Li3YAs2 (P-3m1)

Li3YAs2 was built from Li3YP2 (P-3m1; itself a constructed crystal) by replacing P by As.

We optimised the atoms and lattice with plane-wave r2SCAN in VASP, keeping the symmetry. We then ran the hybrid HSE06 (VASP) on the result.

Computing times, on virtual CPUs of a shared Intel Xeon server
Method | k-points | One run
r2SCAN (VASP) | 10×10×5 | 2 min on 1 CPU
mBEEF (VASP) | 10×10×5 | 2.8 min on 1 CPU
MS2 (VASP) | 10×10×5 | 6.7 min on 1 CPU
CAM-B3LYP (VASP) | 6×6×3 | 6.3 min on 4 CPUs
HSE06 (VASP) | 6×6×3 | 8.5 min on 4 CPUs
RPA@r2SCAN (VASP) | n/a | 1.9 h on 8 CPUs
One run is the wall time to compute the 6-atom cell from scratch, at fixed geometry with those k-points, plus any analysis of its bands, orbitals and charges, which differs between methods. The RPA's time for a cell covers about twenty starts of its program, on the primitive cell and several k-meshes, which count as one run.

A mobility here is the drift mobility that phonons alone allow, with no impurities, defects or alloy disorder; a Hall mobility can be 0.6 to 2 times that. It is from the Boltzmann equation at the r2SCAN geometry, with bands fitted to a separate HSE06 run and spin–orbit coupling added. The phonons and couplings are PBEsol's, as the program for them takes no meta-GGA. The phonons are adjusted to match the speeds of sound and zone-centre vibrations of r2SCAN (VASP), and PBEsol's permittivity is lowered by a rule tuned to measured ones. In tests with r2SCAN the mobility was 0.7 to 1.2 times the highest measured one for the purest crystals (Si, Ge, GaAs and InP). Across 33 crystals this ratio was typically 1.3, as it was with PBEsol, and between 0.8 and 5 in four cases out of five. A change of under about 10% can be numerical.

The crystal is trigonal (P-3m1). Its primitive cell in JSON:
{"lattice_angstrom": [[4.214, 0.0, 0.0], [-2.107, 3.6494, 0.0], [0.0, 0.0, 6.7734]], "species": ["Li", "Li", "Li", "As", "As", "Y"], "fractional": [[0.0, 0.0, 0.0], [0.3333, 0.6667, 0.1448], [0.6667, 0.3333, 0.8552], [0.3333, 0.6667, 0.7521], [0.6667, 0.3333, 0.2479], [0.0, 0.0, 0.5]]}

Property | r2SCAN | HSE06
Band gap (eV) | 0.48 | 0.68
Formation energy (eV/atom) | −1.188 | n/a
Volume per atom (Å³) | 17.36 | n/a
Electron mobility at 300 K (mean over directions), in cm²/(V s) | 143 | n/a

In r2SCAN the valence edge is mainly As p; the conduction edge is mainly Y d. CAM-B3LYP typically makes a semiconductor's gap 2.5 eV too wide. The hybrid CAM-B3LYP in the program VASP disagrees on the band gap, giving 3.13 eV. PBEsol in the program Quantum ESPRESSO disagrees on the band gap, giving 0.00 eV.

At 0 K, r2SCAN finds no imaginary vibration at the zone centre. The RPA's numerical error is about 5 meV per atom in a crystal with a clear gap and 15 in one without, or at times three times that, so it doesn't resolve smaller differences. In RPA@r2SCAN (VASP), at the r2SCAN geometry, this crystal's formation energy from the elements is −1.142 eV/atom.